Relaxed structures: amorphous Ge50Sn15Sb5Te30

A learned potential made each cell by melting and quenching, and DFT then relaxed it at 0 K.

A cell of the glass, with its volume free (Ge50Sb4Sn15Te30), relaxed in r2SCAN+rVV10:
99
Lattice="14.2129 0 0 0 14.2129 0 0 0 14.2129" pbc="T T T"
Sn 2.689 11.418 0.462
Ge 12.754 11.958 0.484
Sn 3.556 6.248 0.601
Sn 3.585 2.365 0.836
Te 5.596 11.987 0.752
Te 11.268 7.013 0.875
Sn 6.353 9.122 1.319
Ge 0.153 13.878 1.328
Te 9.481 2.962 1.582
Ge 13.03 4.365 1.698
Te 14.002 9.859 1.73
Te 5.854 4.783 2.073
Te 10.756 12.764 2.188
Ge 6.987 2.224 2.356
Te 1.169 5.683 2.373
Ge 8.172 7.108 2.647
Te 13.643 1.845 2.753
Te 3.753 8.524 2.754
Sn 4.524 13.747 2.795
Ge 10.268 8.489 2.964
Te 1.707 12.75 3.2
Ge 9.513 4.877 3.464
Sn 10.882 1.191 3.788
Sn 2.305 3.316 3.864
Ge 11.975 4.966 3.971
Ge 10.729 10.847 3.993
Te 7.834 13.997 4.091
Ge 4.577 4.758 4.375
Ge 11.845 7.376 4.42
Ge 14.049 8.53 4.367
Ge 4.804 7.214 4.815
Ge 7.158 7.884 4.843
Te 4.892 11.741 5.05
Sn 2.203 10.331 5.317
Te 12.929 10.76 5.468
Ge 8.94 11.897 5.505
Ge 8.535 4.201 5.649
Ge 7.138 10.219 5.845
Ge 6.155 3.537 5.872
Te 12.853 0.178 6.004
Ge 1.27 4.747 5.963
Ge 6.646 1.066 6.11
Ge 1.198 7.217 6.132
Ge 13.052 4.481 6.16
Te 2.61 1.045 6.253
Ge 8.368 6.49 6.506
Ge 10.677 7.332 6.589
Ge 4.752 13.822 6.771
Sb 3.513 8.143 6.922
Ge 12.217 2.457 7.14
Ge 9.79 2.934 7.381
Te 1.439 11.945 7.729
Ge 9.454 12.966 7.686
Ge 8.388 0.952 7.816
Ge 12.303 6.122 7.901
Ge 4.839 3.932 8.014
Te 10.362 9.507 7.97
Ge 11.836 13.081 8.086
Ge 2.372 4.298 8.168
Te 6.497 10.162 8.347
Sb 0.013 7.819 8.448
Ge 1.717 1.947 8.599
Ge 8.051 6.282 8.925
Ge 3.251 10.491 9.107
Sn 13.254 10.9 9.105
Ge 13.536 2.171 9.182
Te 4.726 12.944 9.329
Ge 9.442 4.307 9.413
Te 5.467 6.074 9.551
Ge 5.236 2.392 9.9
Sn 8.685 11.673 9.913
Ge 12.183 0.358 10.048
Ge 7.425 1.347 10.03
Ge 9 8.31 9.989
Ge 11.503 5.389 10.058
Sn 1.367 5.886 10.162
Sb 3.195 0.834 10.515
Ge 13.462 4.111 10.746
Ge 8.776 2.967 11.282
Ge 10.668 7.247 11.436
Ge 7.352 9.645 11.428
Te 13.734 12.969 11.388
Ge 5.468 4.179 11.608
Sb 7.161 13.45 11.569
Ge 10.777 1.593 11.69
Te 12.708 8.882 11.695
Te 2.135 10.426 11.663
Sn 11.182 11.485 12.318
Sn 2.538 7.677 12.363
Te 2.984 4.033 12.647
Te 12.722 2.877 12.98
Te 5.676 7.724 12.964
Te 9.503 14.031 13.216
Sn 7.611 4.245 13.399
Ge 9.098 7.132 13.476
Te 8.917 9.87 13.662
Te 2.075 0.071 13.761
Te 6.233 1.574 14.038
Sn 13.949 7.674 14.044

A cell of the glass, with its volume free (Ge50Sb6Sn15Te30), relaxed in r2SCAN+rVV10:
101
Lattice="14.2083 0 0 0 14.2083 0 0 0 14.2083" pbc="T T T"
Ge 11.021 4.526 0.019
Te 8.852 3.033 0.13
Ge 5.986 6.107 0.333
Sn 12.239 11.734 0.422
Sb 5.586 1.98 0.54
Te 0.976 2.659 0.611
Ge 2.718 10.961 0.673
Te 9.713 13.294 0.753
Ge 7.909 7.536 1.103
Ge 2.017 5.054 1.171
Sn 3.023 0.681 1.394
Te 2.599 8.262 1.36
Sb 10.772 9.481 1.502
Ge 13.166 8.403 1.818
Sb 4.558 4.56 1.967
Sn 6.946 12.288 2.09
Ge 11.334 5.06 2.372
Sb 14.195 13.22 2.529
Sn 9.658 1.39 2.562
Sb 13.49 1.974 2.94
Ge 9.307 6.435 2.89
Te 6.441 8.87 2.877
Te 6.782 0.983 2.989
Ge 13.242 6.378 3.2
Te 0.383 10.227 3.188
Sn 4.159 7.127 3.497
Ge 1.354 5.625 3.647
Te 4.223 11.864 3.569
Ge 11.226 3.202 3.946
Ge 10.484 10.13 4.041
Te 7.777 4.654 4.137
Te 3.249 1.991 4.247
Ge 8.736 11.871 4.226
Ge 2.332 13.602 4.238
Ge 0.964 3.306 4.511
Ge 10.285 13.802 4.563
Ge 9.83 7.929 4.817
Ge 12.721 13.338 4.8
Ge 12.689 10.78 5.122
Ge 11.962 6.808 5.254
Te 3.146 8.93 5.575
Ge 1.377 7.036 6.052
Ge 11.283 4.597 6.177
Te 7.628 10.915 6.425
Te 9.571 1.253 6.509
Te 4.927 4.953 6.459
Te 5.531 0.286 6.602
Ge 13.857 0.35 6.623
Ge 8.827 4.812 6.628
Sn 5.85 7.764 6.717
Te 13.386 8.523 6.66
Ge 1.885 13.541 6.723
Ge 0.246 2.751 6.81
Ge 8.542 7.254 6.823
Sn 4.8 11.643 6.802
Ge 6.976 3.04 7.053
Te 11.329 11.608 7.86
Ge 12.619 3.767 8.071
Ge 3.414 0.64 8.194
Te 1.468 11.427 8.168
Ge 2.236 2.779 8.294
Sn 7.83 13.89 8.369
Ge 1.719 6.682 8.492
Ge 3.419 4.888 8.581
Ge 12.51 13.903 8.559
Te 9.676 8.072 9.102
Sn 10.925 1.8 9.193
Ge 13.771 5.682 9.313
Sn 8.717 11.024 9.357
Te 5.483 7.955 9.545
Te 7.076 2.215 9.754
Te 5.683 11.933 9.776
Ge 2.874 8.462 9.909
Ge 14.067 12.709 9.987
Sn 12.976 10.221 10.065
Ge 11.888 6.943 10.267
Ge 1.394 2.604 10.646
Sn 4.782 0.484 10.658
Sb 10.228 4.819 10.713
Ge 4.447 5.194 10.85
Sn 3.09 11.004 11.01
Ge 0.635 0.349 11.433
Ge 0.053 4.506 11.473
Ge 3.023 6.948 11.85
Te 3.553 2.929 12.098
Ge 12.133 3.556 12.235
Te 6.721 4.939 12.243
Ge 11.421 10.587 12.271
Te 8.806 10.995 12.373
Sn 9.092 0.598 12.482
Te 12.453 0.874 12.523
Sn 7.821 8.004 12.494
Ge 11.754 8.077 12.488
Ge 10.009 6.378 12.934
Te 0.672 10.24 12.933
Te 2.635 13.581 12.855
Ge 1.189 5.976 13.146
Te 6.285 13.889 13.107
Te 5.021 10.314 13.331
Ge 4.379 7.801 13.684
Ge 13.893 7.897 13.685

A cell of the glass, with its volume free (Ge50Sb4Sn15Te30), relaxed in r2SCAN+rVV10:
99
Lattice="14.0723 0 0 0 14.0723 0 0 0 14.0723" pbc="T T T"
Te 5.827 6.175 0.074
Ge 2.52 8.039 0.083
Te 11.16 9.03 0.118
Sn 6.311 2.859 0.383
Ge 5.579 10.382 0.811
Ge 13.021 12.719 0.784
Ge 10.259 1.422 1.004
Ge 13.377 10.287 0.975
Ge 5.238 12.829 1
Te 1.535 5.871 1.122
Ge 2.15 1.201 1.197
Ge 10.632 12.944 1.315
Te 12.813 2.384 1.479
Ge 3.628 9.363 1.869
Te 7.882 9.797 1.852
Sn 12.252 6.409 1.993
Te 9.433 5.389 2.214
Ge 0.156 0.236 2.332
Sn 4.145 2.574 2.406
Te 2.273 11.567 2.489
Sn 7.051 7.115 3.022
Te 5.312 0.045 3.323
Te 9.231 1.928 3.501
Sb 13.993 9.487 3.455
Ge 10.683 12.246 3.721
Te 11.324 8.433 3.919
Sn 3.259 5.257 3.959
Te 4.152 8.2 4.138
Te 13.133 4.959 4.475
Ge 12.921 11.66 4.644
Te 5.988 4.314 4.668
Ge 3.8 12.116 4.712
Ge 14.022 13.817 4.796
Sn 10.168 4.365 4.884
Ge 9.378 10.423 4.908
Ge 10.11 0.066 5.204
Te 2.511 2.031 5.349
Te 6.947 11.538 5.301
Te 8.1 7.848 5.646
Sn 2.307 9.919 5.738
Sn 7.386 0.333 6.044
Ge 2.098 13.514 5.984
Sb 12.291 1.395 6.066
Ge 5.065 2.223 6.246
Sn 11.765 6.853 6.417
Te 2.358 5.885 6.68
Sn 7.178 5.564 7.009
Ge 12.85 10.852 6.984
Sn 0.499 3.585 7.059
Sb 0.139 8.546 7.208
Ge 10.412 10.616 7.262
Te 4.45 9.462 7.726
Ge 6.676 11.102 7.911
Ge 4.54 6.082 8.242
Te 5.455 13.53 8.222
Te 9.033 2.442 8.309
Ge 12.079 0.201 8.431
Ge 1.872 12.975 8.49
Te 9.755 12.884 8.64
Ge 13.57 12.379 8.737
Te 4.851 3.346 8.753
Ge 9.589 5.055 8.787
Ge 2.234 2.933 9.1
Sn 7.516 8.327 9.11
Te 10.411 8.725 9.121
Te 13.365 5.508 9.339
Ge 2.842 10.776 9.362
Ge 1.344 8.785 9.647
Ge 2.225 0.761 10.222
Ge 3.035 6.891 10.207
Ge 12.233 1.725 10.403
Ge 11.399 4.107 10.495
Te 7.576 5.612 10.547
Ge 1.593 4.869 10.586
Ge 12.792 11.446 10.892
Sn 8.087 2.047 11.024
Sb 6.4 13.63 11.041
Ge 10.328 11.894 11.161
Ge 4.091 11.589 11.283
Ge 13.681 9.147 11.373
Ge 0.202 1.018 11.632
Ge 11.603 7.698 11.742
Te 7.671 9.595 11.724
Ge 4.091 0.7 11.862
Te 10.506 0.488 11.978
Te 4.339 3.266 12.405
Ge 4.203 7.5 12.44
Ge 5.21 9.743 12.487
Ge 13.931 12.872 12.525
Ge 2.074 11.8 12.728
Ge 0.736 4.692 12.947
Te 12.127 5.083 12.992
Sn 8.513 6.807 13.049
Ge 0.955 9.686 13.36
Ge 0.7 2.348 13.643
Sn 9.058 3.694 13.632
Ge 9.344 11.268 13.842
Ge 3.247 13.591 13.9
Te 7.308 13.995 13.998

A cell of the glass, with its volume free (Ge50Sb6Sn15Te30), relaxed in r2SCAN+rVV10:
101
Lattice="14.3026 0 0 0 14.3026 0 0 0 14.3026" pbc="T T T"
Ge 5.257 9.71 0.288
Ge 11.474 9.758 0.284
Ge 1.099 5.45 0.371
Ge 9.161 6.277 0.387
Ge 7.664 10.191 0.477
Te 8.634 2.354 0.675
Sn 11.655 2.371 0.674
Ge 5.184 7.228 0.69
Te 12.257 13.643 0.922
Ge 3.345 5.71 1.321
Te 4.665 3.357 1.363
Te 4.214 11.739 1.625
Ge 7.192 6.31 1.802
Ge 13.924 6.952 1.824
Te 1.387 9.2 1.954
Te 11.033 5.559 2.119
Te 7.525 0.355 2.549
Te 0.788 1.922 2.59
Ge 11.49 9.707 2.801
Ge 7.704 10.282 2.909
Ge 6.612 4.235 2.991
Ge 7.836 7.925 3.534
Ge 13.807 10.072 3.641
Ge 2.941 5.735 3.732
Ge 5.532 11.018 3.776
Te 3.759 0.332 3.944
Sn 12.14 2.538 3.91
Ge 9.779 11.195 3.888
Sn 10.422 7.56 4.116
Te 14.27 12.633 4.088
Ge 2.332 8.102 4.255
Ge 1.404 3.825 4.397
Ge 6.002 13.363 4.446
Te 10.468 13.622 4.372
Sn 6.833 2.13 4.694
Ge 5.184 5.373 4.658
Te 13.396 4.901 4.933
Ge 4.367 9.297 5.176
Ge 6.135 7.559 5.257
Sn 2.573 12.361 5.335
Te 9.501 3.433 5.574
Te 0.107 8.467 5.644
Te 13.301 1.22 6.295
Te 10.079 10.084 6.261
Ge 2.509 2.614 6.374
Sn 12.374 12.713 6.392
Ge 4.539 4.052 6.609
Sn 9.833 6.203 6.649
Ge 6.302 13.325 6.92
Ge 2.443 0.194 7.095
Te 2.591 5.931 7.246
Ge 7.539 7.467 7.237
Ge 3.944 9.809 7.594
Te 8.825 13.886 7.679
Ge 9.467 2.218 7.962
Ge 7.978 9.789 7.96
Ge 5.925 11.183 8.131
Te 1.657 10.957 8.338
Te 4.756 0.53 8.356
Sb 1.678 3.463 8.819
Ge 5.734 4.123 8.766
Sb 12.946 4.593 8.833
Sb 12.021 1.784 8.867
Ge 6.22 6.525 8.985
Te 12.174 9.493 9.068
Ge 10.505 5.614 9.165
Sn 3.844 7.627 9.185
Sn 0.531 8.386 9.261
Te 1.173 0.518 9.471
Ge 7.673 2.838 9.608
Sn 11.336 12.621 10.072
Ge 3.898 3.608 10.39
Ge 10.988 7.644 10.43
Sb 8.655 10.874 10.414
Sn 7.564 0.248 10.527
Sb 5.941 11.885 10.74
Ge 8.774 4.738 10.771
Sn 2.522 12.57 10.972
Ge 7.35 6.726 11.13
Ge 3.508 5.855 11.253
Ge 13.693 4.946 11.383
Te 10.234 0.737 11.535
Ge 8.991 8.519 11.547
Te 13.923 11.951 11.487
Te 4.54 9.436 12.013
Ge 3.063 1.691 12.062
Ge 1.381 6.105 12.338
Ge 12.034 6.476 12.305
Te 13.614 2.437 12.429
Te 0.771 8.661 12.353
Ge 5.361 6.821 12.566
Te 5.457 0.793 12.843
Sb 10.277 4.582 12.986
Sn 10.983 12.05 13.183
Ge 14.049 13.982 13.221
Sn 6.474 3.453 13.292
Te 8.195 12.489 13.718
Te 2.258 13.654 13.876
Ge 13.031 7.95 13.991
Ge 9.364 8.622 13.966
Sn 1.634 2.878 14.246

A cell of the glass, with its volume free (Ge50Sb4Sn15Te30), relaxed in r2SCAN+rVV10:
99
Lattice="14.214 0 0 0 14.214 0 0 0 14.214" pbc="T T T"
Sn 5.927 7.015 0.03
Ge 9.528 8.319 0.007
Ge 7.62 2.795 0.138
Ge 0.705 0.344 0.191
Ge 7.189 12.962 0.207
Sn 2.703 3.594 0.517
Ge 11.248 1.927 0.575
Sb 13.817 2.743 0.642
Ge 11.492 7.15 0.947
Te 0.77 9.753 1.097
Sn 3.826 9.999 1.356
Ge 1.921 6.066 1.52
Te 4.983 13.073 1.646
Te 7.813 9.449 1.712
Ge 10.513 5.016 1.816
Sn 9.364 12.088 1.762
Te 7.895 5.825 2.193
Ge 7.795 1.892 2.452
Te 4.036 7.267 2.555
Te 12.587 12.323 2.723
Sn 1.088 13.416 2.678
Ge 10.27 1.476 2.834
Sb 12.72 8.405 2.948
Te 14.139 5.909 3.239
Ge 6.116 0.428 3.487
Te 3.893 1.978 3.489
Ge 7.226 3.843 3.866
Sn 3.049 11.395 3.933
Ge 7.921 7.922 4.019
Ge 10.936 13.742 4.31
Te 0.315 1.448 4.36
Te 11.166 3.25 4.556
Ge 8.902 12.278 4.584
Te 10.57 7.328 4.697
Sn 4.792 4.451 4.911
Te 5.688 10.26 4.944
Te 1.262 9.394 5.144
Ge 12.967 10.544 5.233
Ge 8.858 3.646 5.641
Ge 7.203 13.848 5.593
Ge 2.678 1.464 5.967
Ge 3.15 13.141 6.029
Sn 3.867 7.928 6.122
Sb 12.562 0.51 6.232
Ge 9.301 10.569 6.502
Ge 5.448 12.38 6.518
Ge 11.339 9.052 6.619
Sn 14.146 7.11 6.653
Ge 13.53 12.299 6.925
Te 6.646 6.966 7.111
Sn 9.424 5.735 7.226
Sn 7.979 1.65 7.255
Te 5.29 2.773 7.308
Te 2.36 5.524 7.444
Te 12.435 4.639 7.73
Ge 1.606 12.22 7.714
Ge 7.527 9.448 8.059
Te 9.941 12.651 8.105
Ge 5.641 11.023 8.532
Ge 3.977 9.186 8.604
Sn 10.927 2.229 8.65
Ge 10.572 7.989 8.909
Te 1.333 1.975 8.985
Sn 4.842 5.291 9.018
Ge 12.344 11.996 9.069
Ge 1.907 10.25 9.28
Te 0.27 8.17 9.43
Ge 1.494 13.626 9.697
Te 9.104 4.312 9.838
Ge 12.269 9.595 9.793
Ge 11.365 5.786 9.902
Ge 8.588 8.783 10.207
Ge 13.173 1.846 10.316
Te 6.298 0.72 10.54
Ge 5.388 12.444 10.614
Ge 13.431 13.607 10.692
Sn 3.653 2.806 10.808
Te 4.778 7.956 10.854
Sn 9.054 11.43 10.93
Ge 3.101 12.912 11.406
Ge 2.092 10.706 11.731
Te 9.823 0.242 11.776
Te 1.802 4.761 12.059
Ge 13.756 3.37 12.245
Ge 12.131 5.183 12.152
Ge 12.579 9.374 12.192
Te 8.489 6.841 12.332
Te 6.563 11.085 12.62
Ge 7.454 0.728 12.94
Ge 3.271 8.804 12.878
Ge 0.036 10.944 13.019
Te 3.092 0.768 13.113
Ge 13.326 13.195 13.107
Ge 13.022 7.175 13.243
Te 10.54 10.572 13.373
Sb 10.028 4.061 13.507
Te 5.431 4.139 13.575
Ge 1.241 7.481 13.777
Ge 11.073 13.758 14.063

A cell of the glass, with its volume free (Ge50Sb6Sn15Te30), relaxed in r2SCAN+rVV10:
101
Lattice="14.2256 0 0 0 14.2256 0 0 0 14.2256" pbc="T T T"
Ge 13.901 2.993 0.125
Ge 3.629 7.56 0.12
Ge 2.222 13.17 0.21
Sn 6.587 13.681 0.347
Ge 5.992 7.021 0.616
Ge 12.851 0.853 0.726
Ge 2.869 9.729 0.85
Ge 6.424 9.491 0.936
Te 1.947 5.81 1.141
Ge 9.974 7.669 1.124
Te 8.939 10.128 1.367
Te 3.405 2.198 1.477
Ge 13.294 11.073 1.494
Ge 9.296 3.738 1.608
Ge 0.156 13.31 1.645
Ge 4.307 13.025 1.688
Ge 6.935 3.164 1.907
Ge 11.323 2.263 2.264
Ge 0.946 9.657 2.282
Ge 4.625 10.656 2.27
Te 13.272 4.181 2.41
Ge 5.811 5.306 2.425
Te 8.553 14.025 2.377
Ge 3.463 4.533 2.962
Ge 0.993 7.368 3.211
Te 11.558 7.976 3.293
Ge 3.501 0.171 3.68
Ge 12.283 10.557 3.713
Te 9.393 5.287 3.771
Ge 1.189 13.352 3.894
Sb 6.832 1.44 3.95
Ge 6.895 6.53 4.272
Sn 11.014 12.96 4.266
Sn 1.072 3.101 4.391
Te 3.384 7.328 4.434
Sn 8.145 9.109 4.41
Ge 0.52 10.971 4.36
Ge 3.884 9.931 4.618
Te 11.077 1.856 4.917
Ge 8.742 3.005 5.016
Ge 14.19 0.679 5.443
Sn 13.734 7.405 5.571
Te 4.797 13.293 5.889
Te 4.515 3.41 5.977
Te 9.043 11.752 6.001
Te 5.823 9.307 6.218
Ge 2.02 10.667 6.263
Te 14.103 4.692 6.444
Ge 6.49 5.185 6.391
Sn 11.364 9.802 6.48
Te 12.766 12.92 6.667
Te 9.089 7.774 6.964
Ge 8.534 4.046 7.198
Sn 11.05 5.483 7.448
Te 1.55 1.366 7.61
Te 1.34 8.483 7.722
Sn 4.918 1.208 7.951
Sn 6.457 11.61 7.987
Sn 3.115 5.096 8.087
Sn 2.757 12.518 8.174
Sn 10.208 13.626 8.228
Te 7.799 1.815 8.372
Te 5.73 6.541 8.504
Ge 8.467 9.667 8.787
Sb 12.882 7.777 8.879
Te 11.536 2.129 8.978
Ge 10.984 9.757 9.418
Te 4.243 10.226 9.441
Ge 14.103 1.755 9.627
Sb 0.006 11.974 9.912
Ge 11.529 12.064 10.043
Sn 7.09 4.318 10.169
Te 4.26 3.286 10.269
Te 10.51 5.851 10.374
Te 7.789 13.22 10.377
Te 0.527 4.144 10.608
Ge 0.548 7.915 11.049
Ge 10.23 8.333 11.342
Sb 7.519 8.377 11.252
Te 4.382 13.993 11.361
Ge 0.024 14.189 11.379
Ge 11.108 2.133 11.591
Te 3.441 7.412 11.756
Ge 4.394 11.348 11.829
Ge 0.276 10.321 11.957
Ge 10.864 12.233 12.437
Te 8.704 2.506 12.497
Sn 12.473 4.312 12.452
Ge 2.123 0.54 12.57
Ge 12.09 0.153 12.702
Ge 6.909 6.055 12.7
Sn 4.228 4.687 12.786
Ge 6.578 10.392 12.797
Ge 8.231 12.273 12.773
Ge 1.906 3.023 13.152
Ge 2.306 11.07 13.155
Te 13.542 6.946 13.329
Ge 11.451 8.477 13.507
Ge 12.505 10.68 13.457
Sb 9.43 5.218 13.642
Sb 5.781 2.165 13.992
